Relaxed structures: R-3m Ba3As2O8(0001) on P4/nmm BaZrN2(001)

3 cells of Ba3As2O8(0001) on 5 of BaZrN2(001), with [1-210] along [110]; the film is strained by +2.4% and −1.5% in the plane and +0.0% along its normal. The learned potential PET-MAD placed the film on the substrate, for up to three pairs of terminations. DFT then relaxed up to 6 Å on each side of the interface, with the rest of the substrate held and the rest of the film rigid, and the same atoms of each slab alone.

The interface (18 As, 57 Ba, 60 N, 72 O and 30 Zr atoms), relaxed in r2SCAN+rVV10:
237
Lattice="4.1627 4.1627 0 -12.488 8.3253 0 0 0 57.6" pbc="T T F"
Ba 0.008 2.078 6.561
Ba -8.318 6.241 6.561
Ba -4.155 6.241 6.561
Ba 0.007 6.241 6.561
Ba -8.318 10.404 6.561
N -2.086 4.157 6.909
N 2.077 4.157 6.909
N -10.411 8.32 6.909
N -6.248 8.32 6.909
N -2.086 8.32 6.909
Zr -2.081 4.161 8.885
Zr 2.082 4.161 8.885
Zr -10.406 8.323 8.885
Zr -6.243 8.323 8.885
Zr -2.081 8.323 8.885
N -2.082 2.079 9.622
N 2.081 2.079 9.622
N -4.16 4.159 9.619
N 0.002 4.159 9.619
N -6.244 6.242 9.622
N -2.082 6.242 9.622
N -8.323 8.322 9.619
N -4.16 8.322 9.619
N -6.244 10.404 9.622
N -8.323 12.485 9.619
Zr 0 2.081 10.343
Zr -8.325 6.243 10.343
Zr -4.163 6.244 10.343
Zr 0 6.244 10.343
Zr -8.325 10.406 10.343
N 0 2.081 12.332
N -8.325 6.244 12.332
N -4.163 6.244 12.332
N 0 6.244 12.332
N -8.325 10.407 12.332
Ba -6.244 4.163 12.515
Ba -2.081 4.163 12.515
Ba 2.081 4.163 12.515
Ba -10.407 8.325 12.515
Ba -6.244 8.325 12.515
Ba 0 2.081 15.06
Ba -8.325 6.244 15.06
Ba -4.163 6.244 15.06
Ba 0 6.244 15.06
Ba -8.325 10.407 15.06
N -6.244 4.163 15.242
N -2.081 4.163 15.242
N 2.081 4.163 15.242
N -10.407 8.325 15.242
N -6.244 8.325 15.242
Zr -6.244 4.163 17.234
Zr -2.081 4.163 17.234
Zr 2.081 4.163 17.234
Zr -10.407 8.325 17.234
Zr -6.244 8.325 17.234
N 0 0 17.968
N -2.081 2.081 17.968
N 2.081 2.081 17.968
N -4.163 4.163 17.968
N 0 4.163 17.968
N -6.244 6.244 17.968
N -2.081 6.244 17.968
N -8.325 8.325 17.968
N -4.163 8.325 17.968
N -6.244 10.407 17.968
Zr 0 2.081 18.702
Zr -8.325 6.244 18.702
Zr -4.163 6.244 18.702
Zr 0 6.244 18.702
Zr -8.325 10.407 18.702
N 0 2.081 20.694
N -8.325 6.244 20.694
N -4.163 6.244 20.694
N 0 6.244 20.694
N -8.325 10.407 20.694
Ba -6.244 4.163 20.876
Ba -2.081 4.163 20.876
Ba 2.081 4.163 20.876
Ba -10.407 8.325 20.876
Ba -6.244 8.325 20.876
Ba 0 2.081 23.421
Ba -8.325 6.244 23.421
Ba -4.163 6.244 23.421
Ba 0 6.244 23.421
Ba -8.325 10.407 23.421
N -6.244 4.163 23.604
N -2.081 4.163 23.604
N 2.081 4.163 23.604
N -10.407 8.325 23.604
N -6.244 8.325 23.604
Zr -2.112 4.136 25.585
Zr 2.145 4.221 25.602
Zr -6.275 8.299 25.592
Zr -2.159 8.254 25.594
Zr -10.342 8.398 25.59
N -6.218 10.438 26.141
N 0.016 4.178 26.154
N 0.092 0.113 26.336
N -4.235 4.081 26.264
N -6.334 6.178 26.268
N -2.051 2.111 26.44
N -2.176 6.175 26.403
N -4.24 8.238 26.401
N -10.298 10.494 26.366
N -8.299 8.367 26.465
Zr -4.309 6.111 27.035
Zr -8.175 10.53 27.05
Zr 0.099 2.216 27.06
Zr -8.408 6.203 27.07
Zr -0.044 6.167 27.052
N -4.378 6.028 29.044
N -8.448 6.231 29.032
N -0.113 6.227 29.01
N -8.086 10.612 29.04
N 0.165 2.276 29.055
Ba -2.379 3.98 29.213
Ba -2.416 7.857 29.251
Ba -6.426 7.999 29.324
Ba -10.097 8.868 29.262
Ba 2.76 4.416 29.552
Ba 0.183 3.751 31.584
Ba -6.551 10.672 31.552
Ba -5.016 5.393 31.72
O -1.818 1.729 31.945
O -8.656 8.763 31.926
O -3.024 7.432 31.986
O 2.907 3.03 32.082
O -2.522 4.336 32.059
O -5.654 8.133 32.053
O -11.321 9.226 32.083
O -7.837 5.902 32.383
O -0.304 6.571 32.378
As -2.884 2.798 32.73
As -4.121 8.491 32.731
As -9.815 9.775 32.652
O 0.482 3.79 34.128
O -6.607 10.634 34.134
Ba -0.613 0.53 34.189
O -5.043 5.125 34.204
Ba -7.408 7.701 34.224
Ba -2.032 6.076 34.257
O -9.688 9.695 34.333
O -2.537 2.816 34.382
O -4.193 8.152 34.384
As 0.416 3.77 35.811
As -6.528 10.739 35.816
As -5.145 5.16 35.88
O -9.13 7.011 36.32
O -0.01 2.224 36.368
O 1.959 4.181 36.4
O -0.709 4.907 36.373
O -6.294 6.292 36.388
O -1.42 7.772 36.419
O -7.648 11.876 36.376
O -3.613 5.578 36.481
O -6.923 9.21 36.451
Ba -2.824 2.851 36.959
Ba -4.212 8.401 36.959
Ba -9.762 9.789 36.959
Ba -0.511 0.533 38.596
Ba -1.898 6.083 38.596
Ba -7.448 7.47 38.596
O 1.552 2.677 39.143
O -3.998 4.065 39.143
O -5.386 9.615 39.143
O -1.137 3.34 39.187
O -6.688 4.727 39.187
O 0.862 5.306 39.182
O -4.689 6.694 39.182
O -10.239 8.081 39.182
O -8.075 10.277 39.187
As 0.413 3.769 39.757
As -5.137 5.156 39.757
As -6.524 10.707 39.757
O -0.523 0.561 41.171
O -1.911 6.111 41.171
O -7.461 7.498 41.171
Ba -2.822 2.851 41.311
Ba -4.21 8.401 41.311
Ba -9.76 9.789 41.311
O 0.428 3.743 41.451
O -5.122 5.131 41.451
O -6.51 10.681 41.451
As -0.509 0.541 42.865
As -1.897 6.091 42.865
As -7.447 7.479 42.865
O -2.347 4.556 43.444
O -7.898 5.943 43.444
O -0.345 6.519 43.433
O -5.895 7.906 43.433
O -11.445 9.294 43.433
O -9.285 11.493 43.444
O -1.645 1.636 43.476
O -3.033 7.186 43.476
O -8.583 8.574 43.476
Ba 0.413 3.776 44.026
Ba -5.137 5.163 44.026
Ba -6.524 10.714 44.026
Ba -2.823 2.845 45.663
Ba -4.211 8.396 45.663
Ba -9.761 9.783 45.663
O -0.064 2.068 46.249
O -0.76 4.99 46.21
O -6.311 6.378 46.21
O -1.451 7.619 46.249
O -7.001 9.006 46.249
O -7.698 11.928 46.21
O 2.1 4.265 46.255
O -3.45 5.652 46.255
O -9 7.04 46.255
As -0.511 0.531 46.799
As -1.898 6.081 46.799
As -7.448 7.469 46.799
O -2.853 2.878 48.209
O -4.24 8.428 48.209
O -9.79 9.816 48.209
Ba 0.424 3.771 48.423
Ba -5.126 5.159 48.423
Ba -6.514 10.709 48.423
O -0.489 0.498 48.491
O -1.876 6.048 48.491
O -7.427 7.436 48.491
As -2.823 2.849 49.905
As -4.211 8.4 49.905
As -9.761 9.787 49.905
O 1.607 2.563 50.527
O -1.281 3.26 50.483
O -3.943 3.95 50.527
O -6.832 4.647 50.483
O 0.948 5.465 50.48
O -4.603 6.852 50.48
O -10.153 8.24 50.48
O -5.33 9.501 50.527
O -8.219 10.197 50.483
Ba -0.487 0.528 50.936
Ba -1.874 6.078 50.936
Ba -7.425 7.465 50.936

The strained slab of R-3m Ba3As2O8(0001) alone (18 As, 27 Ba and 72 O atoms), relaxed in r2SCAN+rVV10:
117
Lattice="4.1627 4.1627 0 -12.488 8.3253 0 0 0 33.6" pbc="T T F"
Ba 0.37 3.805 7.188
Ba -5.179 5.194 7.189
Ba -6.561 10.75 7.189
O -1.677 1.824 7.537
O -3.064 7.375 7.538
O -8.621 8.755 7.537
O -2.494 4.438 7.65
O -0.2 6.583 7.613
O -5.749 7.974 7.609
O -11.302 9.363 7.619
O -9.427 11.374 7.644
O -8.041 5.826 7.654
As -2.833 2.868 8.193
As -4.22 8.418 8.193
As -9.769 9.807 8.192
O 0.362 3.801 9.633
O -5.195 5.183 9.633
O -6.58 10.736 9.633
Ba -0.541 0.592 9.694
Ba -1.923 6.147 9.694
Ba -7.47 7.539 9.694
O -2.792 2.782 9.883
O -4.185 8.327 9.883
O -9.721 9.727 9.883
As 0.394 3.799 11.324
As -5.157 5.186 11.324
As -6.543 10.738 11.324
O -0.017 2.249 11.876
O 1.949 4.213 11.856
O -0.729 4.926 11.893
O -3.601 5.6 11.852
O -6.278 6.314 11.894
O -9.15 6.989 11.852
O -1.405 7.8 11.879
O -6.954 9.189 11.879
O -7.664 11.866 11.893
Ba -2.832 2.865 12.445
Ba -4.22 8.415 12.445
Ba -9.77 9.803 12.445
Ba -0.519 0.547 14.082
Ba -1.906 6.097 14.082
Ba -7.457 7.484 14.082
O 1.544 2.691 14.629
O -4.006 4.079 14.629
O -5.394 9.629 14.629
O -1.146 3.354 14.674
O -6.696 4.741 14.674
O 0.853 5.32 14.668
O -4.697 6.708 14.668
O -10.247 8.095 14.668
O -8.084 10.291 14.674
As 0.405 3.783 15.243
As -5.145 5.17 15.243
As -6.532 10.721 15.243
O -0.532 0.575 16.657
O -1.919 6.125 16.657
O -7.469 7.512 16.657
Ba -2.83 2.865 16.797
Ba -4.218 8.415 16.797
Ba -9.768 9.803 16.797
O 0.42 3.757 16.937
O -5.13 5.145 16.937
O -6.518 10.695 16.937
As -0.517 0.555 18.352
As -1.905 6.105 18.352
As -7.455 7.492 18.352
O -2.356 4.57 18.93
O -7.906 5.957 18.93
O -0.353 6.533 18.919
O -5.903 7.92 18.919
O -11.454 9.308 18.919
O -9.293 11.507 18.93
O -1.653 1.65 18.962
O -3.041 7.2 18.962
O -8.591 8.588 18.962
Ba 0.405 3.79 19.512
Ba -5.145 5.177 19.512
Ba -6.533 10.728 19.512
Ba -2.832 2.859 21.149
Ba -4.219 8.409 21.149
Ba -9.769 9.797 21.149
O -0.072 2.083 21.735
O 2.092 4.279 21.741
O -0.769 5.004 21.697
O -3.458 5.666 21.741
O -6.319 6.391 21.697
O -9.008 7.054 21.741
O -1.459 7.633 21.735
O -7.01 9.02 21.735
O -7.706 11.942 21.697
As -0.519 0.545 22.286
As -1.906 6.095 22.286
As -7.457 7.483 22.286
O -2.861 2.892 23.695
O -4.248 8.442 23.695
O -9.798 9.83 23.695
Ba 0.416 3.785 23.909
Ba -5.135 5.173 23.909
Ba -6.522 10.723 23.909
O -0.497 0.512 23.977
O -1.885 6.062 23.977
O -7.435 7.45 23.977
As -2.831 2.863 25.391
As -4.219 8.414 25.391
As -9.769 9.801 25.391
O 1.599 2.577 26.013
O -1.29 3.274 25.969
O -3.951 3.965 26.013
O -6.84 4.661 25.969
O 0.939 5.479 25.967
O -4.611 6.866 25.967
O -10.161 8.254 25.967
O -5.338 9.515 26.013
O -8.227 10.211 25.969
Ba -0.495 0.542 26.422
Ba -1.883 6.092 26.422
Ba -7.433 7.479 26.422
